Relaxed structures: Fm-3m NaCl(100) on I4/mmm Ba2ZrS4(001)

8 cells of NaCl(100) on 5 of Ba2ZrS4(001), with [010] along [2-10]; the film is strained by −0.1% and −0.1% in the plane and +0.3% along its normal. The learned potential PET-MAD placed the film on the substrate, for up to three pairs of terminations. DFT then relaxed up to 6 Å on each side of the interface, with the rest of the substrate held and the rest of the film rigid, and the same atoms of each slab alone.

The interface (30 Ba, 56 Cl, 56 Na, 60 S and 15 Zr atoms), relaxed in r2SCAN+rVV10:
217
Lattice="4.9585 9.917 0 -9.917 4.9585 0 0 0 53.76" pbc="T T F"
S -4.964 4.953 6.604
S -0.006 4.953 6.604
S -4.964 9.911 6.604
S -0.006 9.911 6.604
S 4.952 9.911 6.604
Ba -2.472 2.478 7.039
Ba -7.431 7.436 7.039
Ba -2.472 7.436 7.039
Ba 2.486 7.436 7.039
Ba -2.472 12.395 7.039
Zr -9.914 4.956 9.142
Zr -4.955 4.956 9.142
Zr 0.003 4.956 9.142
Zr -4.955 9.915 9.142
Zr 0.003 9.915 9.142
S -4.952 2.477 9.178
S 0.006 2.477 9.178
S -7.437 4.956 9.177
S -2.478 4.956 9.177
S -4.952 7.435 9.178
S 0.006 7.435 9.178
S -7.437 9.915 9.177
S -2.478 9.915 9.177
S 2.48 9.915 9.177
S -4.952 12.393 9.178
Ba -2.479 2.479 11.414
Ba -7.438 7.438 11.414
Ba -2.479 7.438 11.414
Ba 2.479 7.438 11.414
Ba -2.479 12.396 11.414
S 0 0 11.757
S -4.958 4.958 11.757
S 0 4.958 11.757
S -4.958 9.917 11.757
S 0 9.917 11.757
S -2.479 2.479 14.48
S -7.438 7.438 14.48
S -2.479 7.438 14.48
S 2.479 7.438 14.48
S -2.479 12.396 14.48
Ba 0 0 14.823
Ba -4.958 4.958 14.823
Ba 0 4.958 14.823
Ba -4.958 9.917 14.823
Ba 0 9.917 14.823
S -4.958 2.479 17.059
Zr -2.479 2.479 17.059
S 0 2.479 17.059
S -7.438 4.958 17.059
S -2.479 4.958 17.059
S 2.479 4.958 17.059
Zr -7.438 7.438 17.059
S -4.959 7.438 17.059
Zr -2.479 7.438 17.059
S 0 7.438 17.059
Zr 2.479 7.438 17.059
S -2.479 9.917 17.059
S 2.479 9.917 17.059
S -4.958 12.396 17.059
Zr -2.479 12.396 17.059
Ba 0 0 19.296
Ba -4.958 4.958 19.296
Ba 0 4.958 19.296
Ba -4.958 9.917 19.296
Ba 0 9.917 19.296
S -2.479 2.479 19.639
S -7.438 7.438 19.639
S -2.479 7.438 19.639
S 2.479 7.438 19.639
S -2.479 12.396 19.639
S 0 0 22.362
S -4.958 4.958 22.362
S 0 4.958 22.362
S -4.958 9.917 22.362
S 0 9.917 22.362
Ba -2.479 2.479 22.705
Ba -7.438 7.438 22.705
Ba -2.479 7.438 22.705
Ba 2.479 7.438 22.705
Ba -2.479 12.396 22.705
S 0.006 2.478 24.843
S 2.473 4.97 24.833
Zr -0.002 0.005 24.93
S -7.427 4.927 24.881
Zr -0.001 4.973 24.907
S -0.032 7.422 24.86
S -4.923 7.454 24.856
Zr -4.958 9.923 24.949
S -2.475 4.935 24.983
Zr -4.952 4.96 24.993
S 2.482 9.928 25.04
S -2.491 10.003 25.009
S -4.987 12.414 24.978
Zr -0.011 9.91 25.067
S -4.925 2.48 25.197
Ba -7.407 7.501 27.045
Ba 2.346 7.259 27.122
Ba -2.154 2.481 27.175
Ba -2.596 7.461 27.166
Ba -2.614 12.621 27.202
S 0.095 4.836 27.471
S -9.742 5.091 27.509
S -5.005 5.243 27.516
S -0.066 9.518 27.54
S -5.143 9.919 27.482
Na 0.208 4.318 30.225
Na -8.725 5.319 30.249
Na -4.898 6.351 30.244
Cl -7.312 7.744 30.228
Na -5.791 10.137 30.221
Cl -1.247 1.897 30.329
Cl -2.297 5.462 30.325
Cl 1.695 6.743 30.288
Na -0.733 7.989 30.442
Cl -3.323 8.831 30.366
Cl -4.685 12.643 30.36
Cl -6.287 3.9 30.458
Na 2.782 9.248 30.539
Na -3.709 3.082 30.676
Cl 0.321 10.468 30.749
Na -2.256 11.292 30.733
Cl 0.225 4.162 33.113
Cl -8.56 5.368 33.136
Cl -4.812 6.534 33.13
Na -7.263 7.806 33.139
Cl -5.963 10.24 33.121
Na -1.065 1.721 33.199
Na -6.105 4.093 33.234
Na -2.263 5.408 33.162
Na 1.526 6.594 33.179
Cl -0.962 7.821 33.219
Na -3.506 8.955 33.196
Cl 2.744 9.09 33.248
Na -4.752 12.745 33.182
Cl -3.537 2.96 33.319
Cl -2.311 11.481 33.344
Na 0.242 10.327 33.356
Cl -1.039 1.629 36.008
Na -3.518 2.868 36.008
Cl -5.997 4.108 36.008
Na 0.201 4.108 36.008
Na -8.477 5.347 36.008
Cl -2.278 5.347 36.008
Na -4.758 6.587 36.008
Cl 1.44 6.587 36.008
Cl -7.237 7.827 36.008
Na -1.039 7.827 36.008
Cl -3.518 9.066 36.008
Na 2.68 9.066 36.008
Na -5.997 10.306 36.008
Cl 0.201 10.306 36.008
Na -2.278 11.545 36.008
Cl -4.758 12.785 36.008
Na -1.039 1.629 38.792
Cl -3.518 2.868 38.792
Na -5.997 4.108 38.792
Cl 0.201 4.108 38.792
Cl -8.477 5.347 38.792
Na -2.278 5.347 38.792
Cl -4.758 6.587 38.792
Na 1.44 6.587 38.792
Na -7.237 7.827 38.792
Cl -1.039 7.827 38.792
Na -3.518 9.066 38.792
Cl 2.68 9.066 38.792
Cl -5.997 10.306 38.792
Na 0.201 10.306 38.792
Cl -2.278 11.545 38.792
Na -4.758 12.785 38.792
Cl -1.039 1.629 41.577
Na -3.518 2.868 41.577
Cl -5.997 4.108 41.577
Na 0.201 4.108 41.577
Na -8.477 5.347 41.577
Cl -2.278 5.347 41.577
Na -4.758 6.587 41.577
Cl 1.44 6.587 41.577
Cl -7.237 7.827 41.577
Na -1.039 7.827 41.577
Cl -3.518 9.066 41.577
Na 2.68 9.066 41.577
Na -5.997 10.306 41.577
Cl 0.201 10.306 41.577
Na -2.278 11.545 41.577
Cl -4.758 12.785 41.577
Cl -3.515 2.868 44.348
Cl 0.203 4.107 44.348
Cl -8.474 5.347 44.348
Cl -4.755 6.586 44.348
Cl -1.036 7.826 44.348
Cl 2.683 9.066 44.348
Cl -5.995 10.305 44.348
Cl -2.276 11.545 44.348
Na -1.027 1.633 44.378
Na -5.985 4.112 44.378
Na -2.267 5.352 44.378
Na 1.452 6.592 44.378
Na -7.225 7.831 44.378
Na -3.506 9.071 44.378
Na 0.213 10.31 44.378
Na -4.746 12.79 44.378
Na -3.513 2.867 47.089
Na 0.206 4.106 47.089
Na -8.472 5.346 47.089
Na -4.753 6.586 47.089
Na -1.034 7.825 47.089
Na 2.685 9.065 47.089
Na -5.992 10.305 47.089
Na -2.274 11.544 47.089
Cl -1.035 1.626 47.197
Cl -5.994 4.105 47.197
Cl -2.275 5.345 47.197
Cl 1.444 6.584 47.197
Cl -7.233 7.824 47.197
Cl -3.514 9.064 47.197
Cl 0.204 10.303 47.197
Cl -4.754 12.783 47.197

The strained slab of Fm-3m NaCl(100) alone (56 Cl and 56 Na atoms), relaxed in r2SCAN+rVV10:
112
Lattice="4.9585 9.917 0 -9.917 4.9585 0 0 0 30.24" pbc="T T F"
Cl -1.047 1.62 6.718
Cl -6.006 4.099 6.72
Cl -2.288 5.337 6.72
Cl 1.432 6.577 6.72
Cl -7.246 7.817 6.723
Cl -3.528 9.057 6.719
Cl 0.192 10.297 6.72
Cl -4.766 12.777 6.723
Na -3.525 2.857 6.829
Na 0.195 4.098 6.827
Na -8.485 5.337 6.828
Na -4.766 6.579 6.829
Na -1.047 7.817 6.828
Na 2.672 9.056 6.83
Na -6.003 10.296 6.829
Na -2.286 11.538 6.829
Na -1.048 1.621 9.528
Na -6.005 4.099 9.525
Na -2.289 5.338 9.529
Na 1.432 6.581 9.526
Na -7.246 7.819 9.528
Na -3.528 9.059 9.527
Na 0.189 10.296 9.525
Na -4.769 12.777 9.531
Cl -3.529 2.858 9.563
Cl 0.189 4.101 9.563
Cl -8.489 5.34 9.564
Cl -4.769 6.578 9.562
Cl -1.051 7.819 9.56
Cl 2.668 9.058 9.562
Cl -6.008 10.298 9.563
Cl -2.29 11.539 9.561
Cl -1.05 1.623 12.333
Na -3.53 2.862 12.333
Cl -6.009 4.102 12.333
Na 0.189 4.102 12.333
Na -8.488 5.341 12.333
Cl -2.29 5.341 12.333
Na -4.769 6.581 12.333
Cl 1.429 6.581 12.333
Cl -7.249 7.821 12.333
Na -1.05 7.821 12.333
Cl -3.53 9.06 12.333
Na 2.668 9.06 12.333
Na -6.009 10.3 12.333
Cl 0.189 10.3 12.333
Na -2.29 11.54 12.333
Cl -4.769 12.779 12.333
Na -1.05 1.623 15.117
Cl -3.53 2.862 15.117
Na -6.009 4.102 15.117
Cl 0.189 4.102 15.117
Cl -8.488 5.341 15.117
Na -2.29 5.341 15.117
Cl -4.769 6.581 15.117
Na 1.429 6.581 15.117
Na -7.249 7.821 15.117
Cl -1.05 7.821 15.117
Na -3.53 9.06 15.117
Cl 2.668 9.06 15.117
Cl -6.009 10.3 15.117
Na 0.189 10.3 15.117
Cl -2.29 11.54 15.117
Na -4.769 12.779 15.117
Cl -1.05 1.623 17.902
Na -3.53 2.862 17.902
Cl -6.009 4.102 17.902
Na 0.189 4.102 17.902
Na -8.488 5.341 17.902
Cl -2.29 5.341 17.902
Na -4.769 6.581 17.902
Cl 1.429 6.581 17.902
Cl -7.249 7.821 17.902
Na -1.05 7.821 17.902
Cl -3.53 9.06 17.902
Na 2.668 9.06 17.902
Na -6.009 10.3 17.902
Cl 0.189 10.3 17.902
Na -2.29 11.54 17.902
Cl -4.769 12.779 17.902
Na -1.038 1.627 20.703
Cl -3.527 2.862 20.673
Na -5.997 4.106 20.703
Cl 0.192 4.101 20.673
Cl -8.485 5.341 20.673
Na -2.278 5.346 20.703
Cl -4.766 6.58 20.673
Na 1.441 6.586 20.703
Na -7.237 7.825 20.703
Cl -1.048 7.82 20.673
Na -3.518 9.065 20.703
Cl 2.671 9.06 20.673
Cl -6.006 10.299 20.673
Na 0.201 10.305 20.703
Cl -2.287 11.539 20.673
Na -4.757 12.784 20.703
Na -3.525 2.861 23.414
Na 0.194 4.101 23.414
Na -8.483 5.34 23.414
Na -4.764 6.58 23.414
Na -1.045 7.819 23.414
Na 2.674 9.059 23.414
Na -6.004 10.299 23.414
Na -2.285 11.538 23.414
Cl -1.047 1.62 23.521
Cl -6.005 4.099 23.521
Cl -2.286 5.339 23.521
Cl 1.433 6.579 23.521
Cl -7.245 7.818 23.521
Cl -3.526 9.058 23.521
Cl 0.193 10.297 23.521
Cl -4.766 12.777 23.521
